Relaxed structures from a DFT study of an O vacancy holding one H in amorphous Ga-Zn oxide (Ga:Zn = 1:2)

They can include metastable forms and reference structures, such as a clean host or a free molecule. Learned potentials proposed many of the starting structures, and made any amorphous part.

A periodic cell (Ga24O84Zn48), relaxed in r2SCAN:
156
Lattice="12.5407 0 0 0 12.5407 0 0 0 12.5407" pbc="T T T"
Zn 11.183 7.132 0.031
O 6.877 11.633 0.03
O 11.727 0.706 0.122
Ga 7.16 7.77 0.129
O 6.841 3.125 0.23
Zn 2.118 11.045 0.182
O 0.326 10.302 0.399
Ga 5.474 10.552 0.502
Zn 0.955 3.956 0.711
O 8.94 1.17 0.788
O 9.591 6.35 0.886
O 4.532 1.535 0.978
Ga 10.169 4.618 1.016
O 1.982 5.577 0.994
O 9.986 10.858 1.041
Ga 11.649 11.585 0.997
Zn 2.683 1.073 1.237
Zn 7.045 4.828 1.184
Zn 8.343 11.836 1.255
Ga 3.212 6.908 1.373
O 12.178 7.309 1.689
Zn 0.646 8.895 1.692
Zn 12.108 1.674 1.842
O 11.839 4.429 1.757
O 1.423 2.438 1.982
O 7.338 7.921 1.986
O 2.536 8.449 2.04
O 8.914 3.811 2.179
O 5.246 10.001 2.246
O 2.459 11.874 2.172
Ga 8.975 1.958 2.441
O 4.701 6.702 2.462
Zn 5.426 2.101 2.6
Zn 9.168 7.271 2.635
O 4.154 3.653 2.738
Ga 0.123 5.865 2.687
O 12.251 12.287 2.655
Ga 5.736 8.304 2.873
O 7.292 1.637 3.103
O 6.67 4.836 3.08
Zn 4.083 11.248 3.107
O 7.896 11.274 3.128
O 10.62 1.711 3.224
Ga 2.387 3.43 3.261
O 10.003 8.789 3.44
Ga 4.919 5.133 3.519
O 0.568 9.7 3.487
Ga 1.234 11.43 3.531
O 1.555 5.022 3.559
O 5.085 0.255 3.775
Ga 8.257 4.471 3.914
Zn 2.398 8.874 3.912
Ga 6.922 0.023 3.965
O 9.267 5.933 4.083
Ga 9.045 10.157 4.13
Ga 11.28 0.327 4.326
Zn 11.706 8.579 4.279
O 12.222 6.636 4.396
O 2.859 10.706 4.533
O 5.363 8.437 4.663
O 2.603 2.533 4.847
O 10.276 11.4 4.79
O 0.476 12.335 5.08
Zn 4.185 1.24 5.203
O 4.279 5.369 5.192
O 8.367 3.309 5.343
Zn 1.362 5.888 5.274
O 5.432 2.686 5.412
Zn 10.693 5.883 5.38
O 2.263 7.686 5.428
O 7.499 0.395 5.673
Zn 4.266 7.232 5.689
O 8.197 9.606 5.659
Zn 1.361 1.377 5.758
O 10.848 1.16 6.103
Ga 7.037 2.201 6.06
O 11.528 4.229 6.082
O 12.208 9.104 6.144
Zn 6.3 9.481 6.061
Zn 10.101 2.936 6.232
Zn 3.858 3.764 6.208
Zn 9.376 12.336 6.218
Zn 3.447 11.139 6.329
Zn 12.538 10.991 6.503
O 3.014 0.519 6.588
Ga 1.372 8.506 6.819
O 1.793 4.865 6.862
O 5.354 11.019 6.871
O 9.99 6.743 7.011
Zn 8.622 8.221 7.022
O 1.935 10.205 7.288
Ga 0.264 3.92 7.375
O 0.808 2.112 7.479
O 6.757 8.193 7.523
O 3.912 7.263 7.581
Zn 11.298 8.087 7.596
Zn 6.981 12.12 7.707
O 6.928 1.722 7.893
O 3.924 2.922 7.984
O 8.897 11.986 7.974
Zn 11.734 1.017 8.063
O 9.548 3.27 8.128
O 0.564 7.521 8.144
O 11.774 11.585 8.149
Ga 2.81 1.4 8.239
Zn 2.83 5.873 8.175
Zn 9.983 5.193 8.32
O 9.88 9.104 8.513
Ga 5.402 7.647 8.599
Zn 4.818 10.902 8.784
Ga 10.129 10.943 8.83
O 11.907 4.603 8.909
Ga 8.206 2.497 9.045
Zn 5.429 2.78 9.145
O 3.301 12.072 9.104
Zn 2.031 10.592 9.16
Zn 0.33 6.165 9.514
O 4.888 9.136 9.614
O 6.572 11.358 9.558
O 5.704 6.258 9.707
O 7.016 3.658 9.834
O 9.174 6.074 9.817
O 11.571 1.578 9.937
O 2.294 1.809 9.927
O 2.202 5.414 9.875
Zn 9.555 7.887 10.087
Zn 7.419 5.514 10.218
Zn 11.454 3.474 10.521
Zn 2.47 3.609 10.514
Zn 6.69 9.67 10.514
O 8.477 1.404 10.593
O 9.992 11.327 10.605
O 5.277 1.38 10.705
O 1.891 9.587 10.708
Zn 6.856 0.153 10.914
Zn 3.572 0.308 10.919
Zn 10.393 0.561 11.123
Zn 0.661 1.364 11.15
Zn 0.203 8.94 11.171
O 0.175 6.869 11.295
Zn 3.777 8.981 11.261
Zn 4.857 5.792 11.364
O 10.884 8.631 11.351
O 8.182 8.689 11.355
O 0.652 3.389 11.499
O 4.168 3.978 11.501
Zn 1.919 6.214 11.666
Zn 9.63 9.98 11.931
O 9.942 3.625 11.98
O 2.016 0.357 12.098
Ga 8.441 2.499 12.105
Ga 5.158 2.584 12.148
O 3.604 7.171 12.078
O 3.955 10.915 12.071
O 5.762 8.913 12.216
O 6.741 6.015 12.263

A periodic cell (Ga24HO83Zn48, charge +1), relaxed in r2SCAN:
156
Lattice="12.5407 0 0 0 12.5407 0 0 0 12.5407" pbc="T T T"
Zn 11.187 7.176 0.027
O 11.815 0.72 0.094
Zn 2.136 11.038 0.115
O 6.985 11.529 0.08
Ga 7.236 7.707 0.183
O 6.807 3.083 0.379
O 0.341 10.341 0.403
Zn 1.025 3.896 0.53
Ga 5.599 10.469 0.608
O 8.916 1.255 0.673
Ga 10.158 4.646 0.94
O 9.594 6.396 0.862
O 4.483 1.434 1.005
O 10.022 10.908 1.049
Ga 11.684 11.62 1.018
O 1.882 5.609 1.051
Zn 2.606 1.049 1.154
Zn 7.052 4.805 1.252
Zn 8.414 11.923 1.299
Ga 3.203 6.907 1.377
O 11.88 4.415 1.564
O 12.165 7.349 1.689
Zn 0.659 8.922 1.69
Zn 12.051 1.761 1.809
O 1.406 2.434 1.896
O 7.36 7.905 2.034
O 2.541 8.455 2.036
O 2.426 11.884 2.138
O 8.899 3.91 2.172
Ga 8.905 2.044 2.319
O 4.696 6.697 2.448
O 5.299 10.017 2.356
Ga 0.228 5.832 2.531
Zn 5.397 2.065 2.581
Zn 9.207 7.306 2.632
O 12.233 12.357 2.665
O 4.124 3.588 2.781
Ga 5.754 8.277 2.907
O 7.272 1.7 3.1
O 10.545 1.756 3.145
O 6.614 4.832 3.133
Zn 4.073 11.316 3.084
O 8.006 11.401 3.211
Ga 2.341 3.331 3.257
Ga 4.852 5.125 3.5
O 10.025 8.827 3.467
O 0.575 9.754 3.476
Ga 1.217 11.496 3.547
O 1.502 4.908 3.563
O 5.086 0.308 3.825
Ga 8.219 4.536 3.94
Zn 2.411 8.939 3.903
Ga 6.933 0.104 4.001
O 9.223 5.999 4.091
Zn 11.768 8.541 4.212
Ga 9.086 10.188 4.182
Ga 11.241 0.435 4.291
O 12.282 6.635 4.299
O 2.854 10.777 4.53
O 5.414 8.399 4.695
O 2.532 2.452 4.879
O 10.358 11.416 4.897
O 4.105 5.42 5.112
O 0.419 12.4 5.084
Zn 1.44 5.957 5.174
Zn 4.185 1.218 5.298
Zn 10.71 6.007 5.298
O 8.234 3.417 5.411
O 2.277 7.747 5.427
O 7.399 0.533 5.735
Zn 4.27 7.25 5.699
O 8.234 9.683 5.721
O 5.216 2.77 5.783
Zn 1.422 1.252 5.948
O 10.705 1.248 6.02
O 11.428 4.333 6.019
Zn 3.556 3.828 6.088
O 12.223 9.121 6.128
Zn 6.334 9.449 6.075
Ga 6.919 2.332 6.179
Zn 10.014 3.036 6.172
Zn 11.981 11.02 6.249
Zn 9.255 12.438 6.186
Zn 3.474 11.124 6.338
O 3.08 0.492 6.74
O 1.825 4.834 6.811
Ga 1.383 8.599 6.812
O 5.411 11.003 6.885
O 10.018 6.783 6.987
Zn 8.643 8.229 7.039
Ga 0.151 4.136 7.296
O 0.43 2.25 7.412
O 2.218 10.081 7.439
O 6.791 8.166 7.547
O 4.004 7.187 7.586
Zn 11.322 8.111 7.6
Zn 6.945 12.113 7.733
Zn 11.398 1.009 8.034
O 6.885 1.836 8.011
O 11.602 11.61 8.02
O 8.858 12.132 7.992
O 9.59 3.269 8.119
O 0.606 7.474 8.072
H 1.007 2.031 8.21
Zn 2.735 5.991 8.172
Zn 9.96 5.235 8.289
O 9.875 9.13 8.508
Ga 2.821 1.017 8.6
Ga 5.487 7.505 8.625
O 3.728 2.706 8.806
Zn 4.94 10.689 8.76
Ga 10.033 10.976 8.836
O 11.887 4.683 8.9
Ga 8.317 2.426 9.064
Zn 2.189 10.492 9.261
O 3.546 11.937 9.339
Zn 5.553 2.664 9.382
Zn 0.308 6.228 9.546
O 6.654 11.253 9.591
O 5.788 6.083 9.704
O 4.973 8.983 9.684
O 9.205 6.112 9.8
O 11.558 1.555 9.921
O 2.182 5.411 9.852
Zn 9.59 7.918 10.089
O 7.289 3.52 10.202
Zn 2.659 3.551 10.281
Zn 7.523 5.471 10.335
Zn 11.511 3.45 10.469
O 8.57 1.309 10.567
Zn 6.744 9.58 10.567
O 9.951 11.343 10.616
Zn 7.069 0.017 10.946
O 5.47 1.27 10.885
O 1.988 9.583 10.867
Zn 0.66 1.232 11.071
Zn 3.996 0.001 11.177
Zn 10.376 0.576 11.208
Zn 0.253 8.961 11.233
O 0.876 3.249 11.29
O 0.21 6.89 11.326
O 10.927 8.673 11.333
Zn 3.877 8.895 11.344
Zn 4.92 5.708 11.384
O 8.236 8.647 11.419
O 4.176 3.909 11.558
Zn 1.945 6.17 11.649
O 2.175 0.375 11.886
Ga 8.316 2.624 11.913
O 9.93 3.654 11.905
Zn 9.655 9.995 11.957
O 3.64 7.065 12.093
O 4.053 10.848 12.214
Ga 5.161 2.533 12.251
O 6.79 5.965 12.297
O 5.798 8.831 12.304

A periodic cell (Ga24HO83Zn48, charge +1), relaxed in HSE06:
156
Lattice="12.5407 0 0 0 12.5407 0 0 0 12.5407" pbc="T T T"
Zn 11.198 7.184 0.047
O 11.825 0.695 0.081
Zn 2.127 11.052 0.09
O 6.98 11.529 0.088
Ga 7.224 7.721 0.182
O 6.825 3.089 0.372
O 0.346 10.331 0.408
Zn 1.024 3.894 0.544
Ga 5.593 10.472 0.607
O 8.915 1.254 0.695
O 9.611 6.389 0.885
O 4.491 1.46 1.009
Ga 10.161 4.644 0.958
O 1.903 5.603 1.037
O 10.02 10.907 1.032
Ga 11.683 11.605 1.01
Zn 2.618 1.053 1.154
Zn 7.062 4.807 1.245
Zn 8.414 11.917 1.305
Ga 3.205 6.906 1.372
O 11.884 4.433 1.568
O 12.199 7.354 1.691
Zn 0.691 8.928 1.702
Zn 12.063 1.718 1.801
O 1.407 2.432 1.904
O 7.344 7.915 2.029
O 2.558 8.442 2.06
O 2.425 11.895 2.144
O 8.911 3.906 2.192
Ga 8.913 2.046 2.333
O 4.7 6.696 2.436
O 5.291 10.023 2.351
Ga 0.221 5.834 2.537
Zn 5.397 2.067 2.59
Zn 9.182 7.31 2.646
O 12.224 12.336 2.659
O 4.118 3.59 2.799
Ga 5.74 8.284 2.902
O 7.279 1.702 3.105
O 10.555 1.742 3.141
O 6.61 4.825 3.122
Zn 4.072 11.329 3.092
O 8.005 11.409 3.224
Ga 2.336 3.338 3.258
Ga 4.853 5.131 3.486
O 10.019 8.832 3.467
O 0.584 9.755 3.485
Ga 1.218 11.497 3.541
O 1.507 4.92 3.554
O 5.092 0.317 3.837
Ga 8.202 4.533 3.945
Zn 2.417 8.948 3.921
Ga 6.935 0.116 4.006
O 9.191 6 4.103
Zn 11.768 8.54 4.199
Ga 9.083 10.19 4.184
Ga 11.239 0.428 4.289
O 12.262 6.626 4.295
O 2.853 10.789 4.532
O 5.394 8.402 4.685
O 2.529 2.459 4.877
O 10.353 11.418 4.896
O 4.126 5.419 5.102
O 0.417 12.409 5.068
Zn 1.422 5.964 5.169
Zn 4.186 1.223 5.316
Zn 10.69 5.991 5.291
O 8.225 3.416 5.412
O 2.269 7.745 5.437
O 7.399 0.542 5.735
Zn 4.268 7.241 5.703
O 8.227 9.666 5.706
O 5.219 2.765 5.81
Zn 1.424 1.254 5.947
O 10.703 1.243 6.017
O 11.419 4.328 6.02
Zn 3.555 3.835 6.056
O 12.227 9.118 6.123
Zn 6.331 9.437 6.068
Ga 6.921 2.333 6.191
Zn 10.008 3.029 6.18
Zn 11.978 11.017 6.23
Zn 9.252 12.447 6.184
Zn 3.463 11.126 6.349
O 3.071 0.495 6.745
O 1.809 4.837 6.803
Ga 1.378 8.598 6.819
O 5.41 10.993 6.886
O 10.015 6.778 6.979
Zn 8.633 8.217 7.034
Ga 0.14 4.139 7.293
O 0.427 2.259 7.403
O 2.218 10.069 7.446
O 6.78 8.142 7.53
O 4.006 7.169 7.588
Zn 11.318 8.105 7.579
Zn 6.946 12.103 7.74
Zn 11.419 0.99 8.029
O 6.9 1.832 8.016
O 11.602 11.595 8.007
O 8.857 12.09 7.976
O 9.569 3.278 8.117
O 0.601 7.47 8.069
H 0.983 2.041 8.204
Zn 2.715 5.992 8.161
Zn 9.954 5.238 8.29
O 9.878 9.115 8.504
Ga 2.792 1.014 8.619
Ga 5.484 7.497 8.619
O 3.724 2.684 8.831
Zn 4.945 10.683 8.76
Ga 10.037 10.957 8.821
O 11.888 4.684 8.897
Ga 8.313 2.44 9.08
Zn 2.161 10.544 9.257
O 3.558 11.938 9.334
Zn 5.553 2.64 9.379
Zn 0.315 6.224 9.551
O 6.65 11.26 9.6
O 5.789 6.089 9.705
O 4.981 8.974 9.677
O 9.195 6.115 9.793
O 11.559 1.56 9.908
O 2.187 5.417 9.853
Zn 9.581 7.918 10.098
O 7.282 3.518 10.203
Zn 2.677 3.563 10.292
Zn 7.518 5.465 10.334
Zn 11.529 3.446 10.472
O 8.58 1.317 10.576
Zn 6.733 9.583 10.571
O 9.969 11.333 10.593
O 5.477 1.272 10.9
O 1.976 9.61 10.853
Zn 7.072 0.02 10.955
Zn 0.697 1.241 11.018
Zn 4.001 0.001 11.171
Zn 10.399 0.562 11.183
Zn 0.251 8.959 11.236
O 0.88 3.254 11.298
O 0.219 6.902 11.324
O 10.923 8.661 11.34
Zn 3.868 8.909 11.327
Zn 4.924 5.722 11.387
O 8.225 8.652 11.42
O 4.194 3.917 11.569
Zn 1.951 6.18 11.648
O 2.188 0.384 11.889
Ga 8.339 2.612 11.934
O 9.935 3.653 11.926
Zn 9.659 9.995 11.94
O 3.639 7.083 12.093
O 4.054 10.849 12.212
Ga 5.179 2.541 12.251
O 6.794 5.98 12.302
O 5.796 8.842 12.302

A periodic cell (Ga24HO83Zn48, charge +1), relaxed in r2SCAN:
156
Lattice="12.5407 0 0 0 12.5407 0 0 0 12.5407" pbc="T T T"
O 11.835 0.659 0.137
Zn 11.251 7.207 0.056
Zn 2.154 11.05 0.089
O 7.008 11.519 0.058
Ga 7.301 7.699 0.198
O 6.841 3.039 0.409
O 0.373 10.328 0.421
Zn 1.028 3.937 0.597
Ga 5.629 10.45 0.585
O 8.954 1.228 0.653
O 4.527 1.441 0.902
O 9.648 6.436 0.893
Ga 10.207 4.684 1.018
Ga 11.686 11.565 1.048
Zn 2.659 1.072 1.147
O 1.921 5.64 1.076
O 10.017 10.861 1.076
Zn 7.082 4.777 1.235
Ga 3.241 6.945 1.344
Zn 8.414 11.91 1.307
O 11.924 4.482 1.645
O 12.183 7.399 1.744
Zn 0.721 8.942 1.72
Zn 12.092 1.728 1.79
O 1.421 2.428 1.899
O 7.417 7.936 2.043
O 2.588 8.46 2.084
O 2.455 11.911 2.144
O 8.91 3.921 2.185
Ga 8.922 2.051 2.28
O 5.333 10.022 2.346
O 4.755 6.686 2.36
Zn 5.435 2.064 2.48
Ga 0.264 5.888 2.579
Zn 9.251 7.355 2.666
O 12.239 12.322 2.676
O 4.128 3.568 2.753
Ga 5.773 8.267 2.852
O 7.295 1.736 3.096
O 10.574 1.77 3.068
O 6.62 4.835 3.115
Zn 4.106 11.322 3.077
Ga 2.343 3.347 3.247
O 8.027 11.462 3.254
Ga 4.853 5.127 3.427
O 0.605 9.769 3.509
O 1.501 4.919 3.61
O 10.001 8.842 3.647
Ga 1.255 11.517 3.559
O 5.092 0.344 3.82
Ga 8.211 4.547 3.938
Ga 6.938 0.17 4.034
Zn 2.436 8.942 3.954
O 9.26 5.983 4.072
Ga 11.25 0.468 4.244
Zn 11.801 8.601 4.284
Ga 9.072 10.261 4.276
O 12.306 6.682 4.352
O 2.887 10.786 4.53
O 5.392 8.319 4.632
O 2.505 2.439 4.847
O 4.087 5.411 5.029
O 10.357 11.479 4.966
O 0.432 12.434 5.066
Zn 1.44 5.99 5.224
Zn 4.109 1.191 5.288
Zn 10.709 6.096 5.304
O 8.17 3.489 5.459
O 2.292 7.772 5.495
Zn 4.262 7.201 5.69
O 7.369 0.607 5.783
O 8.156 9.847 5.819
O 10.72 1.376 5.861
O 5.105 2.729 5.912
Zn 1.314 1.357 5.982
Zn 3.485 3.845 5.989
Zn 6.276 9.32 5.999
Zn 9.972 3.115 6.144
Zn 9.273 0.145 6.194
Ga 6.85 2.395 6.229
O 12.319 9.24 6.213
Zn 11.982 11.107 6.177
O 11.276 4.53 6.387
Zn 3.441 11.105 6.361
O 2.974 0.453 6.714
O 1.84 4.829 6.815
O 5.392 10.874 6.849
O 10.04 6.957 6.932
Ga 1.461 8.637 6.925
Zn 8.657 8.323 7.061
Ga 0.23 4.031 7.4
O 0.471 2.231 7.457
O 6.809 8.136 7.508
Zn 7.075 11.586 7.546
O 4.084 7.05 7.575
Zn 11.366 8.19 7.611
O 2.392 10.019 7.605
O 8.851 12.112 7.937
O 11.556 11.837 8.016
Zn 11.313 1.506 8.139
O 6.807 2.135 8.078
O 9.75 2.873 8.13
O 0.605 7.471 8.097
Zn 10.211 5.294 8.171
Zn 2.762 5.945 8.197
O 9.918 9.222 8.521
H 12.385 11.836 8.546
Ga 2.454 0.716 8.555
Ga 5.543 7.447 8.612
Zn 4.905 10.597 8.754
Ga 9.96 11.038 8.901
Zn 5.161 2.077 9.039
O 3.291 2.351 8.976
O 11.962 4.632 9.015
Ga 8.302 2.44 9.133
Zn 2.011 10.89 9.326
O 3.74 11.996 9.333
O 6.735 11.115 9.532
Zn 0.335 6.234 9.58
O 5.929 6.082 9.722
O 9.35 6.131 9.654
O 5.004 8.902 9.675
O 2.202 5.379 9.869
O 11.572 1.563 10.081
Zn 9.688 7.919 10.072
Zn 7.683 5.537 10.332
Zn 2.625 3.524 10.393
O 7.716 3.633 10.4
O 8.547 1.242 10.58
Zn 11.554 3.469 10.618
Zn 6.757 9.484 10.56
O 10.021 11.354 10.663
O 5.528 1.266 10.806
O 2.004 9.684 10.816
Zn 7.098 12.476 10.866
Zn 4.044 0.005 11.189
Zn 0.634 1.175 11.161
Zn 0.312 8.984 11.211
Zn 10.333 0.606 11.315
O 10.984 8.685 11.332
Zn 3.843 8.922 11.272
O 0.909 3.216 11.395
Zn 5.003 5.722 11.37
O 0.274 6.918 11.359
O 8.296 8.599 11.4
O 4.226 3.936 11.528
Zn 1.996 6.155 11.655
O 2.217 0.388 11.886
Ga 8.389 2.656 11.905
O 10.078 3.613 12.045
Zn 9.671 9.969 11.966
Ga 5.24 2.553 12.149
O 3.673 7.089 12.059
O 4.079 10.83 12.207
O 6.859 5.965 12.306
O 5.851 8.806 12.308

A periodic cell (Ga24HO83Zn48, charge +1), relaxed in HSE06:
156
Lattice="12.5407 0 0 0 12.5407 0 0 0 12.5407" pbc="T T T"
O 11.845 0.631 0.142
Zn 11.262 7.211 0.073
Zn 2.153 11.055 0.075
O 7.003 11.508 0.068
Ga 7.288 7.705 0.194
O 6.858 3.052 0.381
O 0.381 10.316 0.429
O 8.947 1.226 0.647
Zn 1.033 3.937 0.617
Ga 5.622 10.446 0.589
O 4.537 1.462 0.916
O 9.667 6.429 0.914
Ga 10.209 4.68 1.039
O 1.942 5.632 1.062
O 10.017 10.862 1.07
Ga 11.69 11.545 1.052
Zn 2.674 1.068 1.156
Zn 7.09 4.777 1.226
Ga 3.247 6.936 1.34
Zn 8.412 11.905 1.313
O 11.926 4.493 1.654
O 12.216 7.4 1.745
Zn 0.755 8.94 1.73
Zn 12.108 1.697 1.785
O 1.426 2.425 1.908
O 7.397 7.936 2.036
O 2.608 8.442 2.098
O 8.914 3.918 2.2
O 2.46 11.914 2.156
Ga 8.925 2.052 2.266
O 5.325 10.019 2.344
O 4.757 6.679 2.357
Zn 5.432 2.064 2.502
Ga 0.254 5.889 2.588
Zn 9.223 7.358 2.677
O 12.241 12.298 2.675
O 4.118 3.568 2.771
Ga 5.758 8.266 2.849
O 10.577 1.745 3.025
O 7.304 1.735 3.089
O 6.61 4.818 3.104
Zn 4.113 11.332 3.091
Ga 2.335 3.352 3.253
O 8.025 11.469 3.266
Ga 4.851 5.125 3.423
O 0.619 9.764 3.513
O 1.503 4.93 3.601
O 9.992 8.848 3.648
Ga 1.262 11.511 3.561
O 5.102 0.352 3.834
Ga 8.19 4.539 3.942
Ga 6.949 0.185 4.043
Zn 2.446 8.943 3.964
O 9.221 5.982 4.078
Ga 11.243 0.457 4.219
Zn 11.799 8.607 4.273
Ga 9.07 10.267 4.28
O 12.287 6.675 4.35
O 2.892 10.786 4.533
O 5.376 8.314 4.626
O 2.494 2.451 4.851
O 4.094 5.406 5.024
O 10.356 11.477 4.962
O 0.435 12.438 5.049
Zn 1.424 5.994 5.221
Zn 4.106 1.206 5.296
Zn 10.681 6.096 5.288
O 8.155 3.497 5.468
O 2.285 7.766 5.502
Zn 4.258 7.188 5.694
O 7.372 0.624 5.785
O 10.713 1.385 5.787
O 8.144 9.847 5.809
O 5.104 2.733 5.924
Zn 1.305 1.357 5.984
Zn 3.48 3.848 5.976
Zn 6.271 9.31 5.989
Zn 9.287 0.17 6.198
Ga 6.845 2.402 6.244
Zn 9.963 3.099 6.157
O 12.333 9.26 6.205
Zn 11.981 11.126 6.168
O 11.226 4.553 6.422
Zn 3.436 11.106 6.369
O 2.969 0.455 6.709
O 1.807 4.833 6.813
O 5.394 10.864 6.848
O 10.054 7.009 6.9
Ga 1.458 8.639 6.924
Zn 8.647 8.338 7.061
O 0.438 2.247 7.435
Ga 0.199 4.04 7.403
O 6.801 8.115 7.492
Zn 7.079 11.573 7.542
O 4.087 7.03 7.578
Zn 11.368 8.237 7.597
O 2.4 10.005 7.605
O 8.855 12.088 7.918
O 11.559 11.839 8.018
O 6.793 2.143 8.087
O 9.742 2.731 8.098
Zn 10.241 5.394 8.146
O 0.592 7.494 8.105
Zn 11.329 1.493 8.182
Zn 2.754 5.931 8.185
O 9.919 9.233 8.526
H 12.39 11.849 8.537
Ga 2.454 0.703 8.555
Ga 5.543 7.435 8.604
Zn 4.915 10.589 8.752
Ga 9.961 11.043 8.899
O 3.28 2.336 8.986
O 11.947 4.648 9.019
Zn 5.152 2.071 9.053
Ga 8.302 2.4 9.127
Zn 2.013 10.886 9.321
O 3.75 11.99 9.322
O 6.738 11.115 9.534
Zn 0.35 6.24 9.581
O 9.33 6.167 9.617
O 5.928 6.072 9.71
O 5.013 8.89 9.669
O 2.205 5.382 9.867
O 11.576 1.574 10.115
Zn 9.675 7.94 10.085
Zn 7.682 5.524 10.304
Zn 2.632 3.528 10.399
O 7.776 3.63 10.378
O 8.539 1.23 10.588
Zn 11.565 3.477 10.632
Zn 6.748 9.487 10.565
O 10.039 11.353 10.655
O 5.523 1.263 10.817
O 2.003 9.69 10.819
Zn 7.089 12.472 10.881
Zn 0.638 1.183 11.183
Zn 0.314 8.979 11.224
Zn 4.037 12.538 11.176
Zn 10.335 0.601 11.325
O 10.981 8.676 11.344
Zn 3.843 8.923 11.263
O 0.917 3.225 11.409
Zn 5.012 5.722 11.366
O 0.283 6.926 11.359
O 8.287 8.609 11.41
O 4.244 3.929 11.52
Zn 2.003 6.161 11.653
O 2.227 0.392 11.896
Ga 8.405 2.658 11.895
Zn 9.678 9.973 11.959
O 10.085 3.616 12.066
O 3.679 7.091 12.06
Ga 5.25 2.551 12.155
O 4.082 10.829 12.206
O 6.867 5.973 12.302
O 5.847 8.811 12.307

A periodic cell (Ga24HO83Zn48, charge +1), relaxed in r2SCAN:
156
Lattice="12.5407 0 0 0 12.5407 0 0 0 12.5407" pbc="T T T"
Zn 11.189 7.183 0.015
Zn 2.119 11.051 0.109
O 6.964 11.576 0.076
O 11.752 0.698 0.181
Ga 7.239 7.726 0.215
O 0.323 10.355 0.421
O 6.756 3.034 0.492
Zn 0.975 3.911 0.536
Ga 5.588 10.497 0.575
O 8.901 1.262 0.683
Ga 10.151 4.665 0.947
O 9.597 6.419 0.87
O 4.438 1.452 0.968
O 1.948 5.553 0.972
Zn 2.58 1.047 1.149
O 9.968 10.91 1.075
Ga 11.643 11.589 1.088
Zn 7.034 4.804 1.263
Ga 3.197 6.884 1.341
Zn 8.36 11.936 1.34
O 11.867 4.439 1.591
O 12.186 7.339 1.67
Zn 0.659 8.924 1.689
Zn 12.041 1.742 1.874
O 1.377 2.434 1.879
O 2.539 8.431 2.012
O 7.364 7.928 2.053
O 2.391 11.893 2.132
O 8.892 3.928 2.172
Ga 8.915 2.06 2.332
O 5.279 10.015 2.317
O 4.709 6.68 2.379
Zn 5.461 2.099 2.478
Ga 0.159 5.845 2.584
O 4.12 3.586 2.744
Zn 9.215 7.344 2.653
O 12.199 12.335 2.723
Ga 5.724 8.275 2.867
Zn 4.064 11.319 3.041
O 7.286 1.75 3.137
O 6.617 4.862 3.149
O 10.539 1.764 3.168
Ga 2.325 3.357 3.216
O 7.991 11.468 3.28
O 1.498 4.946 3.53
Ga 4.843 5.128 3.466
O 10.016 8.886 3.472
O 0.568 9.74 3.477
Ga 1.198 11.493 3.58
O 5.101 0.305 3.749
Ga 8.231 4.564 3.946
Zn 2.4 8.908 3.88
Ga 6.934 0.188 4.081
O 9.261 6.014 4.088
Zn 11.739 8.569 4.236
Ga 9.068 10.23 4.23
O 12.251 6.65 4.318
Ga 11.226 0.457 4.355
O 2.847 10.749 4.475
O 5.346 8.358 4.644
O 2.468 2.446 4.821
O 4.045 5.423 5.048
O 10.3 11.463 4.983
Zn 4.115 1.279 5.077
O 0.42 12.4 5.129
Zn 1.393 5.934 5.192
Zn 10.709 5.986 5.348
O 8.234 3.477 5.43
O 2.233 7.745 5.428
Zn 4.217 7.226 5.677
O 8.19 9.617 5.71
O 7.306 0.657 5.84
O 5.116 2.784 5.758
O 10.691 1.3 6.026
Zn 3.478 3.842 6.029
Zn 6.312 9.3 6.044
Zn 1.396 1.29 6.059
O 11.451 4.346 6.098
O 12.177 9.155 6.143
Ga 6.841 2.498 6.23
Zn 10.002 3.077 6.248
Zn 9.224 0.059 6.28
Zn 3.459 11.05 6.265
Zn 11.919 11.059 6.29
O 3.138 0.454 6.586
O 1.819 4.809 6.795
Ga 1.338 8.616 6.794
O 5.308 10.759 6.887
O 10.037 6.796 7.02
Zn 8.652 8.22 7.051
Ga 0.199 3.956 7.341
O 2.157 10.11 7.41
O 0.567 2.18 7.52
O 6.804 8.069 7.541
O 4.013 7.122 7.566
Zn 11.311 8.146 7.635
Zn 6.781 11.934 7.662
H 5.495 0.631 7.997
O 8.659 12.03 7.964
Zn 11.662 1.061 8.142
O 6.84 2.598 8.061
Zn 2.696 5.976 8.141
O 0.603 7.514 8.094
O 11.509 11.671 8.057
Ga 3.926 0.91 8.204
O 9.706 3.286 8.232
Zn 10.054 5.255 8.316
O 9.857 9.165 8.521
Ga 5.497 7.41 8.605
O 3.66 2.623 8.817
Zn 4.848 10.554 8.789
Ga 9.93 11.025 8.844
O 11.95 4.653 8.928
Ga 8.309 2.62 9.146
Zn 2.121 10.514 9.226
O 3.473 11.951 9.278
Zn 5.5 3.052 9.519
Zn 0.313 6.226 9.53
O 6.543 11.164 9.623
O 5.848 5.981 9.669
O 4.947 8.858 9.692
O 2.198 5.384 9.836
O 9.306 6.137 9.843
O 11.569 1.515 10.057
Zn 9.622 7.96 10.095
Zn 2.592 3.498 10.233
Zn 11.493 3.438 10.449
Zn 7.617 5.567 10.418
O 8.52 1.345 10.548
O 7.408 3.63 10.46
Zn 6.725 9.52 10.569
O 9.815 11.372 10.628
O 5.46 1.268 10.821
Zn 7.06 0.004 10.867
O 1.969 9.635 10.851
Zn 3.967 0.017 11.119
Zn 0.248 8.982 11.233
Zn 10.284 0.585 11.272
Zn 0.554 1.232 11.278
O 0.909 3.226 11.303
O 4.361 3.853 11.27
O 0.219 6.921 11.304
Zn 3.851 8.9 11.344
Zn 4.942 5.741 11.362
O 8.232 8.626 11.428
O 10.927 8.717 11.365
Zn 1.943 6.155 11.616
O 2.152 0.384 11.855
O 9.966 3.631 11.947
Ga 8.296 2.647 11.952
Zn 9.616 10.013 11.973
O 3.647 7.062 12.053
Ga 5.181 2.488 12.21
O 4.035 10.861 12.176
O 6.779 5.987 12.323
O 5.794 8.838 12.311
